Relaxed structures from a DFT study of these cases:
- H2 adsorbed on amorphous Si3N4 with 4.3 NH2 and 4.3 NH per nm², carrying the product of Ru(dmbd)(CO)3 → Ru(dmbd)(CO)2* + CO
- the reaction Ru(dmbd)(CO)2* + H2 → RuH(CO)2(dmbd·H)* on amorphous Si3N4 with 4.3 NH2 and 4.3 NH per nm², carrying the product of Ru(dmbd)(CO)3 → Ru(dmbd)(CO)2* + CO
- the reaction Ru(dmbd)(CO)2* + H2 → Ru(dmbd)(CO)2(H2) (which leaves the surface) on amorphous Si3N4 with 4.3 NH2 and 4.3 NH per nm², carrying the product of Ru(dmbd)(CO)3 → Ru(dmbd)(CO)2* + CO
- the reaction Ru(dmbd)(CO)2* + H2 → Ru(dmbd)(CO)(H2)* + CO (with the co-reactant's H-H bond parted) on amorphous Si3N4 with 4.3 NH2 and 4.3 NH per nm², carrying the product of Ru(dmbd)(CO)3 → Ru(dmbd)(CO)2* + CO

They can include metastable forms and reference structures, such as a clean host or a free molecule. Learned potentials proposed many of the starting structures, and made any amorphous part.

A slab (C8H38N46O2RuSi31), relaxed in r2SCAN+rVV10 with the first 39 atoms held:
126
Lattice="10.7284 0 0 0.5929 10.8538 0 0 0 27.5" pbc="T T F"
H 2.188 4.547 6
H 5.754 2.33 6.18
H 10.494 4.261 6.169
H 3.997 7.335 6.398
H 6.981 8.052 6.417
H 3.483 2.948 6.589
H 6.258 10.457 6.727
H 5.228 4.859 6.786
Si 1.007 4.577 6.898
H 1.956 8.568 7.009
H 10.335 1.802 7.178
N 3.734 6.919 7.282
Si 5.192 1.868 7.478
N 3.711 2.662 7.536
N 8.811 6.255 7.483
H 2.967 10.382 7.474
N 5.474 0.144 7.553
H 8.732 0.884 7.605
H 11.187 8.916 7.608
N 0.959 6.191 7.706
Si 7.428 7.49 7.714
N 8.138 0.096 7.828
Si 4.791 5.75 7.882
Si 2.231 7.385 7.867
N 10.335 8.554 8.019
N 1.193 3.546 8.275
Si 10.277 6.88 8.401
N 3.258 10.443 8.433
Si 10.619 2.415 8.501
N 6.178 6.616 8.522
Si 6.697 0.455 8.707
N 6.376 2.136 8.839
Si 2.889 3.427 8.774
Si 9.291 9.658 8.783
Si 8.696 4.95 8.914
N 7.897 8.588 8.904
N 9.094 3.269 8.985
N 3.942 4.813 9.137
N 2.371 7.853 9.543
Si 2.247 0.795 9.613
N 0.525 1.134 9.568
Si 3.47 9.264 9.637
Si 7.495 3.031 9.844
N 9.798 5.966 9.79
N 7.272 4.745 9.889
N 3.067 2.259 9.992
N 4.973 8.637 9.992
Si 6.626 8.923 10.006
Si 6.413 6.199 10.214
N 7.095 10.527 10.343
N 9.644 10.498 10.316
Si 3.915 5.093 10.827
N 3.39 10.562 10.811
Si 10.518 0.255 10.91
Si 1.98 7.077 11.114
N 6.996 7.618 11.105
N 5.008 6.282 11.245
N 2.294 5.351 11.273
Si 10.054 5.736 11.449
N 7.777 2.468 11.466
Si 8.421 10.302 11.5
Si 3.633 2.44 11.619
N 4.62 3.782 11.605
Si 4.739 7.956 11.618
N 0.949 9.671 11.637
N 10.535 4.109 11.83
N 0.392 7.047 11.769
N 3.063 8.02 12.145
N 4.717 1.249 12.221
N 10.448 1.345 12.281
Si 9.429 2.783 12.282
Si 4.32 10.706 12.278
Si 1.474 4.26 12.41
N 8.951 8.834 12.376
Si 6.422 1.755 12.523
H 5.049 4.005 12.499
N 8.719 5.999 12.496
Si 7.924 7.477 12.525
Si 10.634 8.554 12.452
N 2.204 2.676 12.577
N 5.226 9.281 12.683
H 6.191 9.595 12.772
N 7.241 0.284 12.861
Si 2.127 9.355 12.871
Si 1.241 1.395 13.245
H 8.617 5.319 13.244
N 2.914 10.827 13.334
H 7.637 0.079 13.768
N 6.2 2.834 13.828
N 9.008 3.227 13.911
N 0.855 8.786 13.897
N 1.637 4.964 13.962
N 6.943 7.391 13.991
H 6.146 8.025 13.987
H 1.306 5.907 14.104
H 6.555 6.451 14.054
H 6.952 3.413 14.17
H 9.84 3.534 14.407
H 8.609 2.482 14.472
H 5.466 2.663 14.497
H 0.924 8.155 14.681
N 0.753 1.82 14.842
H 1.397 4.391 14.759
H 10.69 1.291 15.19
H 4.414 6.584 15.272
H 1.501 1.739 15.521
H 4.379 8.335 15.54
C 8.554 9.411 15.738
O 9.005 10.48 15.668
O 10.486 6.282 16.046
C 9.458 6.812 15.951
C 4.5 7.365 16.029
Ru 7.828 7.718 16.024
H 6.204 5.271 16.064
C 6.567 6.041 16.74
H 3.651 7.234 16.707
C 5.783 7.245 16.804
H 5.068 9.925 16.753
C 6.332 8.336 17.523
H 7.034 5.646 17.635
C 5.648 9.666 17.639
H 6.38 10.455 17.814
C 7.636 8.093 18.117
H 8.124 8.961 18.549
H 4.963 9.661 18.493
H 7.791 7.191 18.7

A slab (C8H40N46O2RuSi31), relaxed in r2SCAN+rVV10 with the first 39 atoms held:
128
Lattice="10.7284 0 0 0.5929 10.8538 0 0 0 27.5" pbc="T T F"
H 2.188 4.547 6
H 5.754 2.33 6.18
H 10.494 4.261 6.169
H 3.997 7.335 6.398
H 6.981 8.052 6.417
H 3.483 2.948 6.589
H 6.258 10.457 6.727
H 5.228 4.859 6.786
Si 1.007 4.577 6.898
H 1.956 8.568 7.009
H 10.335 1.802 7.178
N 3.734 6.919 7.282
Si 5.192 1.868 7.478
N 3.711 2.662 7.536
N 8.811 6.255 7.483
H 2.967 10.382 7.474
N 5.474 0.144 7.553
H 8.732 0.884 7.605
H 11.187 8.916 7.608
N 0.959 6.191 7.706
Si 7.428 7.49 7.714
N 8.138 0.096 7.828
Si 4.791 5.75 7.882
Si 2.231 7.385 7.867
N 10.335 8.554 8.019
N 1.193 3.546 8.275
Si 10.277 6.88 8.401
N 3.258 10.443 8.433
Si 10.619 2.415 8.501
N 6.178 6.616 8.522
Si 6.697 0.455 8.707
N 6.376 2.136 8.839
Si 2.889 3.427 8.774
Si 9.291 9.658 8.783
Si 8.696 4.95 8.914
N 7.897 8.588 8.904
N 9.094 3.269 8.985
N 3.942 4.813 9.137
N 2.371 7.853 9.543
Si 2.246 0.795 9.612
N 0.524 1.134 9.568
Si 3.47 9.264 9.636
Si 7.496 3.031 9.843
N 9.798 5.966 9.791
N 7.272 4.745 9.889
N 3.067 2.258 9.99
N 4.973 8.637 9.991
Si 6.627 8.923 10.007
Si 6.414 6.199 10.214
N 7.096 10.527 10.344
N 9.643 10.496 10.318
Si 3.915 5.094 10.827
N 3.388 10.562 10.81
Si 10.517 0.255 10.911
Si 1.978 7.078 11.115
N 6.998 7.619 11.106
N 5.009 6.283 11.245
N 2.293 5.352 11.27
N 7.779 2.465 11.464
Si 10.051 5.737 11.451
Si 8.421 10.302 11.504
Si 3.635 2.44 11.616
N 4.619 3.784 11.604
Si 4.738 7.956 11.618
N 0.949 9.67 11.638
N 10.535 4.111 11.832
N 0.39 7.048 11.772
N 3.062 8.02 12.144
N 4.718 1.249 12.217
N 10.449 1.344 12.282
Si 9.429 2.782 12.282
Si 4.321 10.707 12.273
Si 1.476 4.26 12.407
N 8.949 8.835 12.384
Si 6.423 1.756 12.522
H 5.051 4.001 12.498
N 8.714 5.997 12.496
Si 7.921 7.478 12.529
Si 10.633 8.556 12.456
N 2.205 2.676 12.572
N 5.224 9.282 12.681
H 6.189 9.594 12.773
N 7.245 0.288 12.865
Si 2.128 9.356 12.871
Si 1.243 1.396 13.242
H 8.622 5.326 13.253
N 2.916 10.828 13.333
H 7.612 0.06 13.778
N 6.204 2.85 13.816
N 9.012 3.225 13.912
N 0.856 8.79 13.9
N 1.65 4.962 13.957
H 6.512 6.46 14.019
N 6.933 7.387 13.993
H 6.156 8.046 14.006
H 6.968 3.42 14.147
H 1.33 5.908 14.103
H 9.844 3.533 14.407
H 8.612 2.481 14.475
H 5.496 2.661 14.509
H 0.928 8.156 14.682
N 0.762 1.827 14.841
H 1.411 4.391 14.757
H 4.507 0.297 15.213
H 10.703 1.297 15.197
H 4.478 6.303 15.283
H 5.171 0.35 15.548
H 1.514 1.753 15.515
H 4.365 8.015 15.72
C 8.419 9.349 15.836
O 8.801 10.445 15.771
H 6.388 5.048 15.854
C 9.525 6.818 15.893
O 10.588 6.363 15.991
Ru 7.833 7.588 16.037
C 4.548 7.011 16.111
C 6.725 5.759 16.604
H 3.727 6.771 16.793
C 5.863 6.889 16.831
H 4.865 9.431 17.227
H 7.244 5.297 17.436
C 6.367 7.924 17.658
C 5.591 9.161 17.992
H 6.263 10.006 18.143
C 7.714 7.719 18.162
H 7.965 6.772 18.631
H 8.159 8.569 18.67
H 5.045 9.009 18.929

A slab (C8H40N46O2RuSi31), relaxed in r2SCAN+rVV10 with the first 39 atoms held:
128
Lattice="10.7284 0 0 0.5929 10.8538 0 0 0 27.5" pbc="T T F"
H 2.188 4.547 6
H 5.754 2.33 6.18
H 10.494 4.261 6.169
H 3.997 7.335 6.398
H 6.981 8.052 6.417
H 3.483 2.948 6.589
H 6.258 10.457 6.727
H 5.228 4.859 6.786
Si 1.007 4.577 6.898
H 1.956 8.568 7.009
H 10.335 1.802 7.178
N 3.734 6.919 7.282
Si 5.192 1.868 7.478
N 3.711 2.662 7.536
N 8.811 6.255 7.483
H 2.967 10.382 7.474
N 5.474 0.144 7.553
H 8.732 0.884 7.605
H 11.187 8.916 7.608
N 0.959 6.191 7.706
Si 7.428 7.49 7.714
N 8.138 0.096 7.828
Si 4.791 5.75 7.882
Si 2.231 7.385 7.867
N 10.335 8.554 8.019
N 1.193 3.546 8.275
Si 10.277 6.88 8.401
N 3.258 10.443 8.433
Si 10.619 2.415 8.501
N 6.178 6.616 8.522
Si 6.697 0.455 8.707
N 6.376 2.136 8.839
Si 2.889 3.427 8.774
Si 9.291 9.658 8.783
Si 8.696 4.95 8.914
N 7.897 8.588 8.904
N 9.094 3.269 8.985
N 3.942 4.813 9.137
N 2.371 7.853 9.543
Si 2.248 0.796 9.613
N 0.528 1.135 9.565
Si 3.471 9.265 9.637
Si 7.498 3.028 9.845
N 9.791 5.976 9.786
N 7.274 4.744 9.894
N 3.071 2.259 9.991
N 4.974 8.636 9.989
Si 6.627 8.924 10.006
Si 6.414 6.199 10.213
N 7.098 10.527 10.344
N 9.648 10.501 10.318
Si 3.922 5.085 10.83
N 3.393 10.562 10.811
Si 10.526 0.257 10.915
Si 1.983 7.071 11.119
N 6.993 7.62 11.107
N 5.009 6.281 11.246
N 2.306 5.343 11.3
Si 10.043 5.741 11.439
N 7.787 2.457 11.465
Si 8.426 10.301 11.501
Si 3.643 2.44 11.616
N 4.639 3.776 11.598
Si 4.742 7.955 11.616
N 0.949 9.662 11.629
N 10.517 4.11 11.787
N 0.392 7.038 11.772
N 3.065 8.015 12.146
N 4.719 1.247 12.224
N 10.478 1.347 12.286
Si 9.443 2.766 12.278
Si 4.32 10.705 12.282
Si 1.432 4.237 12.386
N 8.952 8.83 12.377
Si 6.429 1.749 12.526
H 5.089 3.985 12.487
N 8.721 6.004 12.501
Si 7.92 7.48 12.528
Si 10.635 8.55 12.45
N 2.214 2.693 12.571
N 5.225 9.279 12.682
H 6.19 9.593 12.775
N 7.249 0.279 12.866
Si 2.125 9.35 12.863
H 8.57 5.304 13.219
Si 1.283 1.402 13.289
N 2.91 10.812 13.333
H 7.621 0.059 13.779
N 6.23 2.854 13.817
N 9.067 3.232 13.914
N 0.856 8.783 13.894
N 1.304 4.781 14.018
H 6.525 6.443 14.012
N 6.928 7.379 13.987
H 6.138 8.024 13.988
H 7.056 3.333 14.155
H 0.898 5.685 14.22
H 9.845 3.757 14.307
H 8.859 2.471 14.551
H 5.582 2.603 14.551
H 2.108 4.634 14.612
H 0.937 8.132 14.661
N 0.996 1.741 14.932
H 0.684 2.655 15.218
H 4.543 6.152 15.168
H 4.235 0.592 15.329
H 0.625 1.007 15.517
H 4.929 0.51 15.592
H 4.292 7.847 15.611
H 6.475 4.992 15.834
O 8.612 10.511 15.828
C 8.277 9.399 15.873
C 4.525 6.855 16.004
C 9.512 6.956 15.959
O 10.605 6.578 16.072
Ru 7.773 7.612 16.052
C 6.742 5.726 16.591
H 3.694 6.556 16.651
C 5.815 6.81 16.776
H 4.702 9.33 17.069
H 7.258 5.301 17.443
C 6.227 7.878 17.611
C 5.373 9.078 17.889
H 5.995 9.948 18.101
C 7.561 7.749 18.17
H 7.842 6.82 18.657
H 7.939 8.625 18.687
H 4.759 8.895 18.777

A slab (C8H38N46O2RuSi31), relaxed in r2SCAN+rVV10 with the first 39 atoms held:
126
Lattice="10.7284 0 0 0.5929 10.8538 0 0 0 27.5" pbc="T T F"
H 2.188 4.547 6
H 5.754 2.33 6.18
H 10.494 4.26 6.169
H 3.997 7.335 6.398
H 6.981 8.052 6.418
H 3.483 2.948 6.589
H 6.258 10.457 6.727
H 5.228 4.858 6.786
Si 1.007 4.578 6.898
H 1.956 8.568 7.009
H 10.335 1.802 7.178
N 3.734 6.919 7.282
Si 5.192 1.868 7.478
N 3.711 2.662 7.536
N 8.811 6.255 7.483
H 2.967 10.382 7.474
N 5.474 0.144 7.553
H 8.732 0.884 7.606
H 11.187 8.916 7.608
N 0.959 6.191 7.706
Si 7.428 7.49 7.714
N 8.138 0.096 7.828
Si 4.791 5.75 7.882
Si 2.231 7.385 7.867
N 10.335 8.554 8.019
N 1.193 3.546 8.276
Si 10.277 6.88 8.401
N 3.258 10.443 8.433
Si 10.619 2.415 8.501
N 6.178 6.616 8.522
Si 6.696 0.455 8.708
N 6.376 2.136 8.84
Si 2.89 3.427 8.774
Si 9.291 9.658 8.783
Si 8.696 4.95 8.914
N 7.897 8.588 8.904
N 9.094 3.269 8.985
N 3.942 4.813 9.137
N 2.371 7.853 9.543
Si 2.247 0.796 9.613
N 0.525 1.135 9.568
Si 3.47 9.264 9.636
Si 7.495 3.031 9.844
N 9.798 5.966 9.79
N 7.272 4.745 9.889
N 3.068 2.259 9.992
N 4.973 8.637 9.991
Si 6.626 8.923 10.006
Si 6.413 6.199 10.214
N 7.095 10.527 10.343
N 9.644 10.499 10.316
Si 3.915 5.092 10.827
N 3.39 10.562 10.811
Si 10.518 0.256 10.91
Si 1.98 7.077 11.114
N 6.994 7.619 11.107
N 5.008 6.282 11.244
N 2.294 5.35 11.272
Si 10.053 5.737 11.449
N 7.777 2.468 11.466
Si 8.421 10.302 11.5
Si 3.634 2.44 11.619
N 4.62 3.782 11.605
Si 4.74 7.956 11.618
N 0.95 9.671 11.637
N 10.535 4.11 11.83
N 0.392 7.047 11.768
N 3.063 8.02 12.144
N 4.717 1.249 12.221
N 10.447 1.344 12.282
Si 9.428 2.783 12.282
Si 4.32 10.706 12.277
Si 1.474 4.26 12.409
N 8.952 8.834 12.375
Si 6.422 1.755 12.523
H 5.048 4.005 12.499
N 8.719 6 12.496
Si 7.924 7.478 12.526
Si 10.634 8.554 12.451
N 2.204 2.676 12.575
N 5.225 9.282 12.682
H 6.191 9.596 12.772
N 7.241 0.284 12.861
Si 2.128 9.355 12.871
Si 1.241 1.395 13.245
H 8.616 5.32 13.245
N 2.913 10.827 13.334
H 7.639 0.08 13.767
N 6.2 2.833 13.829
N 9.008 3.228 13.911
N 0.855 8.785 13.896
N 1.641 4.965 13.959
N 6.946 7.397 13.995
H 6.15 8.034 13.993
H 1.316 5.91 14.099
H 6.557 6.459 14.064
H 6.952 3.414 14.17
H 9.84 3.537 14.407
H 8.609 2.484 14.473
H 5.465 2.664 14.497
H 0.925 8.155 14.681
N 0.753 1.821 14.841
H 1.397 4.396 14.758
H 10.692 1.29 15.19
H 4.413 6.66 15.304
H 1.501 1.744 15.52
H 4.403 8.405 15.608
C 8.581 9.408 15.731
O 9.033 10.477 15.662
C 9.471 6.793 15.938
O 10.494 6.255 16.039
Ru 7.85 7.717 16.023
H 6.184 5.301 16.064
C 4.518 7.426 16.076
C 6.573 6.057 16.743
H 3.677 7.29 16.763
C 5.811 7.275 16.829
H 5.122 9.961 16.84
H 7.038 5.643 17.629
C 6.391 8.347 17.551
C 5.737 9.689 17.698
H 6.491 10.464 17.841
C 7.699 8.074 18.121
H 8.212 8.928 18.553
H 5.092 9.695 18.583
H 7.846 7.162 18.694

A slab (H28N46Si31), relaxed in r2SCAN+rVV10 with the first 39 atoms held:
105
Lattice="10.7284 0 0 0.5929 10.8538 0 0 0 27.5" pbc="T T F"
H 2.188 4.547 6
H 5.754 2.33 6.18
H 10.494 4.26 6.169
H 3.997 7.335 6.398
H 6.981 8.052 6.418
H 3.483 2.948 6.589
H 6.258 10.457 6.727
H 5.228 4.858 6.786
Si 1.007 4.578 6.898
H 1.956 8.568 7.009
H 10.335 1.802 7.178
N 3.734 6.919 7.282
Si 5.192 1.868 7.478
N 3.711 2.662 7.536
N 8.811 6.255 7.483
H 2.967 10.382 7.474
N 5.474 0.144 7.553
H 8.732 0.884 7.606
H 11.187 8.916 7.608
N 0.959 6.191 7.706
Si 7.428 7.49 7.714
N 8.138 0.096 7.828
Si 4.791 5.75 7.882
Si 2.231 7.385 7.867
N 10.335 8.554 8.019
N 1.193 3.546 8.276
Si 10.277 6.88 8.401
N 3.258 10.443 8.433
Si 10.619 2.415 8.501
N 6.178 6.616 8.522
Si 6.696 0.455 8.708
N 6.376 2.136 8.84
Si 2.89 3.427 8.774
Si 9.291 9.658 8.783
Si 8.696 4.95 8.914
N 7.897 8.588 8.904
N 9.094 3.269 8.985
N 3.942 4.813 9.137
N 2.371 7.853 9.543
Si 2.254 0.796 9.612
N 0.534 1.143 9.568
Si 3.473 9.262 9.639
Si 7.492 3.033 9.843
N 9.797 5.969 9.789
N 7.276 4.75 9.899
N 3.075 2.261 9.994
N 4.974 8.641 9.991
Si 6.623 8.929 10.009
Si 6.405 6.203 10.218
N 7.101 10.532 10.341
N 9.648 10.518 10.304
Si 3.915 5.084 10.821
N 3.395 10.564 10.811
Si 10.521 0.264 10.901
Si 1.999 7.075 11.111
N 6.943 7.638 11.144
N 4.995 6.275 11.227
N 2.299 5.343 11.274
Si 10.056 5.75 11.45
N 7.771 2.463 11.465
Si 8.431 10.296 11.489
Si 3.641 2.437 11.62
N 4.632 3.779 11.61
Si 4.777 7.948 11.632
N 0.956 9.679 11.619
N 10.53 4.11 11.814
N 0.412 7.047 11.758
N 3.075 8.022 12.14
N 4.719 1.245 12.226
N 10.449 1.352 12.277
Si 9.423 2.786 12.269
N 8.963 8.821 12.319
Si 4.326 10.7 12.278
Si 1.464 4.258 12.395
Si 10.638 8.555 12.414
Si 6.425 1.743 12.528
H 5.023 4.056 12.502
N 8.759 6.041 12.526
N 2.208 2.682 12.574
Si 7.895 7.487 12.563
N 5.222 9.285 12.694
H 6.186 9.574 12.834
N 7.268 0.283 12.858
Si 2.133 9.356 12.851
H 8.511 5.269 13.138
Si 1.243 1.398 13.231
N 2.908 10.833 13.328
H 8.165 10.848 13.774
N 6.222 2.739 13.903
N 8.987 3.263 13.881
N 0.845 8.795 13.877
N 1.604 4.96 13.956
N 6.97 7.406 13.998
H 6.786 3.555 14.081
H 1.303 5.915 14.082
H 6.218 8.034 14.232
H 8.451 2.602 14.429
H 5.321 2.766 14.353
H 9.821 3.5 14.409
H 0.944 8.131 14.63
H 1.366 4.382 14.749
N 0.755 1.837 14.833
H 7.4 7.004 14.815
H 10.664 1.338 15.155
H 1.491 1.691 15.514
